Relaxed structures from a DFT study of these cases:
- the reaction Hf(hfac)3* + F* + Hhfac(g) → Hf(hfac)4* + HF(g) at a top Hf atom (originally bonded to already come out onto the surface, 6.3 Å from its site, and has 6 F) on fluorinated monoclinic HfO2(-111), with 18.3 F per nm²
- the reaction Hf(hfac)4* → Hf vacancy + Hf(hfac)4(g) at a top Hf atom (originally bonded to already come out onto the surface, 6.3 Å from its site, and has 6 F) on fluorinated monoclinic HfO2(-111), with 18.3 F per nm²
- the reaction Hf* + 4 F* → Hf vacancy + HfF4(g) at a top Hf atom (originally bonded to already come out onto the surface, 6.3 Å from its site, and has 6 F) on fluorinated monoclinic HfO2(-111), with 18.3 F per nm²
- the reaction Hf* + 4 F* + 4 Hhfac(g) → Hf vacancy + Hf(hfac)4(g) + 4 HF(g) at a top Hf atom (originally bonded to already come out onto the surface, 6.3 Å from its site, and has 6 F) on fluorinated monoclinic HfO2(-111), with 18.3 F per nm²
- a top Hf atom (originally bonded to already come out onto the surface, 6.3 Å from its site, and has 6 F) carrying 3 hfac (the surface has 3 F fewer) on fluorinated monoclinic HfO2(-111), with 18.3 F per nm²
- a top Hf atom (originally bonded to already come out onto the surface, 6.3 Å from its site, and has 6 F) carrying 4 hfac (the surface has 4 F fewer) on fluorinated monoclinic HfO2(-111), with 18.3 F per nm²

They can include metastable forms and reference structures, such as a clean host or a free molecule. Learned potentials proposed many of the starting structures, and made any amorphous part.

A slab (C20F68H4Hf36O56), relaxed in r2SCAN+rVV10 with the first 48 atoms held:
184
Lattice="11.8704 0 0 -4.9449 11.0328 0 0 0 30" pbc="T T F"
F 9.338 1.95 6.002
F 3.736 5.632 6
F -1.868 9.308 6
F 6.496 1.331 6.55
F 0.893 5.012 6.549
F 7.156 8.689 6.55
F 2.478 2.904 6.79
F 8.741 6.584 6.793
F 3.136 10.257 6.793
F -0.059 2.375 6.91
F 6.208 6.051 6.912
F 0.603 9.726 6.913
F 7.902 3.656 7.112
F 2.297 7.333 7.113
F -3.308 11.009 7.113
F 10.588 0.273 7.436
F 4.982 3.952 7.436
F -0.624 7.63 7.437
O 4.238 0.622 7.831
Hf 9.644 2.478 7.787
O -1.368 4.301 7.831
Hf 4.039 6.155 7.787
O 4.898 7.978 7.832
Hf -1.566 9.832 7.787
Hf 6.326 0.195 8.047
Hf 0.721 3.875 8.045
Hf 6.986 7.552 8.046
Hf 3.796 2.488 8.232
Hf -1.809 6.166 8.234
Hf 4.457 9.844 8.233
F 8.348 0.873 8.5
F 2.743 4.551 8.499
F -2.862 8.229 8.502
Hf 0.484 0.349 8.714
Hf 6.749 4.027 8.713
Hf 1.143 7.705 8.713
F 1.806 2.053 8.871
O 5.873 2.157 8.941
F 8.072 5.729 8.873
O 0.267 5.835 8.941
F 2.467 9.407 8.875
O 6.533 9.512 8.942
O -0.677 2.062 9.205
O 5.588 5.74 9.205
O -0.017 9.419 9.206
O 8.494 3.226 9.455
O 2.889 6.904 9.455
O -2.716 10.583 9.456
O 3.791 2.896 10.182
O -1.81 6.58 10.173
O 4.476 10.278 10.178
O 6.6 0.192 10.471
O 0.973 3.813 10.475
O 7.28 7.567 10.494
O 0.223 0.262 10.809
O 6.485 3.93 10.811
O 0.857 7.634 10.807
Hf 5.495 1.964 11.055
Hf -0.095 5.644 11.087
Hf 6.159 9.324 11.103
Hf -0.297 2.292 11.245
O 4.885 7.77 11.233
O 4.202 0.425 11.281
O -1.387 4.075 11.323
Hf 5.964 5.99 11.291
Hf 0.372 9.668 11.318
Hf 8.535 3.495 11.516
O 4.042 5.348 11.523
Hf 2.913 7.134 11.51
Hf -2.671 10.828 11.513
O 9.628 1.69 11.557
O -1.579 9.04 11.569
Hf 8.366 0.088 11.735
Hf -2.861 7.467 11.744
Hf 2.731 3.826 11.766
O 7.988 5.553 12.025
O 2.414 9.215 11.995
O 1.756 1.824 12.093
O 1.661 5.59 12.133
O 7.216 1.869 12.299
O -3.983 9.281 12.358
O 4.522 2.9 12.643
O -1.185 6.501 12.63
O 5.134 10.229 12.662
F -0.215 2.501 13.337
O 5.879 6.16 13.39
O 0.455 10.018 13.38
O 3.447 7.505 13.54
O 8.659 3.66 13.599
O -2.283 10.965 13.642
O 2.421 3.645 13.89
O -3.227 7.306 13.882
O 3.077 10.968 13.946
F 0.79 7.477 13.997
Hf 7.663 5.386 14.13
Hf 2.167 9.055 14.101
Hf 1.469 1.64 14.183
F 0.074 4.965 14.265
Hf 7.7 2.06 14.425
O 0.193 0.06 14.504
F 9.745 1.565 14.519
F 6.108 8.658 14.535
F 5.633 1.323 14.616
Hf 4.529 3.268 14.557
Hf -1.131 6.776 14.591
Hf -3.51 9.308 14.603
O 6.452 3.73 14.674
Hf 5.153 10.615 14.661
Hf 4.738 6.913 14.997
O -1.468 8.72 15.003
Hf -0.662 10.589 15.11
O 3.95 5.073 15.216
F 3.34 1.735 15.276
Hf 1.774 5.052 15.432
F 9.389 5.449 15.392
F 3.892 9.098 15.454
F 0.988 2.862 15.734
F 6.65 6.186 15.727
F 2.553 6.952 15.782
F 1.105 9.521 15.751
F -2.631 10.687 15.996
F 0.143 6.278 16.188
F 7.743 1.818 16.316
F 7.795 8.661 16.305
F 10.304 2.825 16.619
O 10.294 0.043 16.709
F 4.68 0.185 16.873
F 4.944 3.004 16.922
F 4.907 7.3 17.032
F 2.08 4.563 17.231
F -2.255 7.13 17.509
C 10.951 0.71 17.572
C 10.589 2.2 17.755
F 2.198 10.867 18.042
F 3.343 2.104 18.121
F -1.746 5.092 18.055
C 4.448 2.821 18.206
C 0.032 0.231 18.447
F -0.293 2.873 18.362
O 4.869 5.144 18.372
C -2.24 6.249 18.509
F 1.02 9.095 18.514
F 9.505 2.261 18.553
O 7.275 6.633 18.551
O 6.306 9.004 18.572
O 3.681 8.636 18.801
C 7.094 9.923 18.838
F 5.376 2.15 18.866
C 4.211 4.188 18.857
H 0.643 0.956 18.962
F -2.453 9.55 18.972
C 1.825 10.034 19.016
C 8.227 6.032 19.106
Hf 5.252 7.16 19.106
F -1.406 6.705 19.453
C 3.078 9.382 19.611
C -3.546 9.639 19.737
C 3.316 4.219 19.92
F 1.134 10.73 19.93
H 2.799 3.322 20.22
C 8.151 5.218 20.233
O 3.467 6.56 20.155
F -3.677 8.498 20.421
C 2.964 5.445 20.456
H 9.022 4.686 20.582
F -3.349 10.625 20.624
O 5.914 5.828 20.689
C 6.959 5.167 20.937
O 5.383 8.305 20.909
C 3.458 9.69 20.918
F 0.964 6.476 21.155
C 4.621 9.156 21.448
C 1.85 5.541 21.504
H 2.872 10.385 21.496
F 1.199 4.382 21.662
F 5.959 3.25 21.848
C 6.822 4.238 22.148
F 7.986 3.675 22.492
F 2.379 5.886 22.686
F 6.329 10.189 22.682
C 5.122 9.618 22.82
F 6.344 4.899 23.202
F 4.305 10.508 23.392
F 5.248 8.574 23.643

A slab (C20F68H4Hf36O56), relaxed in r2SCAN+rVV10 with the first 48 atoms held:
184
Lattice="11.8704 0 0 -4.9449 11.0328 0 0 0 30" pbc="T T F"
F 9.338 1.95 6.002
F 3.736 5.632 6
F -1.868 9.308 6
F 6.496 1.331 6.55
F 0.893 5.012 6.549
F 7.156 8.689 6.55
F 2.478 2.904 6.79
F 8.741 6.584 6.793
F 3.136 10.257 6.793
F -0.059 2.375 6.91
F 6.208 6.051 6.912
F 0.603 9.726 6.913
F 7.902 3.656 7.112
F 2.297 7.333 7.113
F -3.308 11.009 7.113
F 10.588 0.273 7.436
F 4.982 3.952 7.436
F -0.624 7.63 7.437
O 4.238 0.622 7.831
Hf 9.644 2.478 7.787
O -1.368 4.301 7.831
Hf 4.039 6.155 7.787
O 4.898 7.978 7.832
Hf -1.566 9.832 7.787
Hf 6.326 0.195 8.047
Hf 0.721 3.875 8.045
Hf 6.986 7.552 8.046
Hf 3.796 2.488 8.232
Hf -1.809 6.166 8.234
Hf 4.457 9.844 8.233
F 8.348 0.873 8.5
F 2.743 4.551 8.499
F -2.862 8.229 8.502
Hf 0.484 0.349 8.714
Hf 6.749 4.027 8.713
Hf 1.143 7.705 8.713
F 1.806 2.053 8.871
O 5.873 2.157 8.941
F 8.072 5.729 8.873
O 0.267 5.835 8.941
F 2.467 9.407 8.875
O 6.533 9.512 8.942
O -0.677 2.062 9.205
O 5.588 5.74 9.205
O -0.017 9.419 9.206
O 8.494 3.226 9.455
O 2.889 6.904 9.455
O -2.716 10.583 9.456
O 3.792 2.918 10.191
O -1.798 6.568 10.172
O 4.478 10.3 10.172
O 6.599 0.211 10.485
O 0.997 3.847 10.5
O 7.274 7.557 10.48
O 0.214 0.262 10.806
O 6.484 3.942 10.814
O 0.873 7.622 10.808
Hf 5.465 1.998 11.114
Hf -0.077 5.642 11.098
Hf 6.148 9.328 11.111
O 4.864 7.772 11.183
O 4.196 0.422 11.262
Hf -0.269 2.302 11.251
O -1.375 4.083 11.33
Hf 5.97 5.996 11.266
Hf 0.371 9.683 11.27
Hf 8.541 3.504 11.526
Hf 2.916 7.131 11.491
O -1.571 9.044 11.54
Hf -2.687 10.836 11.504
O 9.649 1.7 11.599
O 4.042 5.358 11.551
Hf 8.378 0.115 11.729
Hf -2.856 7.477 11.721
Hf 2.765 3.789 11.829
O 7.996 5.547 12.028
O 2.401 9.24 11.997
O 1.749 1.834 12.065
O 7.228 1.909 12.305
O 1.663 5.585 12.27
O -3.967 9.266 12.323
O -1.162 6.533 12.619
O 4.46 2.849 12.714
O 5.106 10.177 12.665
F -0.248 2.467 13.347
O 5.948 6.329 13.338
O 0.444 10.025 13.345
O 3.419 7.533 13.492
O 8.699 3.69 13.633
O -2.251 10.928 13.614
O 8.04 0.018 13.932
O -3.216 7.316 13.854
O 2.336 3.637 13.992
F 0.871 7.448 13.991
Hf 7.654 5.399 14.127
Hf 2.199 9.133 14.077
Hf 1.458 1.65 14.237
F -0.052 4.96 14.311
O -4.686 11.03 14.344
Hf 7.682 2.109 14.451
O 6.421 3.785 14.546
F 5.646 1.296 14.641
Hf -1.186 6.794 14.578
F 6.227 8.689 14.567
Hf -3.501 9.285 14.616
Hf 5.234 10.745 14.683
Hf 4.472 3.372 14.771
F 9.728 1.653 14.874
Hf 4.807 7.073 14.862
O -1.401 8.752 14.912
Hf -0.67 10.637 14.926
O 3.951 5.293 14.975
Hf 1.809 5.476 15.007
F 3.348 1.63 15.227
F 3.958 9.143 15.313
F 9.305 5.561 15.482
F 6.55 6.199 15.734
F 1.1 9.704 15.728
F 2.647 7.212 15.808
F 0.753 2.21 15.912
F -2.537 10.601 16.022
F 0.164 6.524 16.092
F 7.584 1.882 16.344
F 8.033 8.438 16.308
F 5.643 10.525 16.538
F 1.885 4.548 16.626
F 4.729 3.163 16.667
F 4.75 0.405 17.032
F 4.898 7.654 17.112
F 9.005 3.931 17.704
F -1.142 5.215 17.999
F 4.581 5.67 17.985
H 6.881 4.937 18.191
C 4.993 6.881 18.306
C 4.707 0.088 18.424
F 10.837 1.563 18.389
H 2.705 1.873 18.513
C 9.565 4.837 18.51
C 7.271 5.865 18.58
F 0.544 10.085 18.584
F 0.597 2.955 18.707
C 2.374 0.888 18.813
C 8.641 6.039 18.768
C 6.448 6.96 18.763
C -1.696 10.852 18.817
F 5.211 1.146 19.018
C 1.035 0.647 19.128
C 0.039 1.819 19.125
F 4.156 7.44 19.145
O -1.942 9.649 19.107
O -2.656 7.082 19.173
O 6.756 8.086 19.233
O -4.393 10.582 19.502
F 9.803 4.232 19.695
F -0.368 2.009 20.403
Hf -3.442 8.782 20.358
F 1.044 7.452 20.852
O -1.554 8.247 21.288
F 7.109 4.395 21.52
O 7.971 6.999 21.527
O 6.719 9.18 21.629
O -2.79 10.414 21.641
F 2.926 2.034 21.827
C -1.092 7.201 21.806
F 4.093 9.869 21.821
C 8.673 6.082 22.038
C 0.428 7.243 22.02
C -1.819 6.079 22.195
C 1.565 0.2 22.399
C 6.369 10.123 22.379
C 7.849 4.882 22.525
F 0.897 6.104 22.543
H -1.321 5.23 22.633
C 0.24 0.15 22.805
F 0.748 8.246 22.847
C 2.469 1.342 22.882
C 4.915 10.017 22.862
F 8.619 3.892 22.99
H -0.163 0.912 23.45
F 3.521 0.851 23.544
F 7.02 5.263 23.504
F 9.477 0.067 23.551
F 1.826 2.195 23.687
F 4.781 8.948 23.658
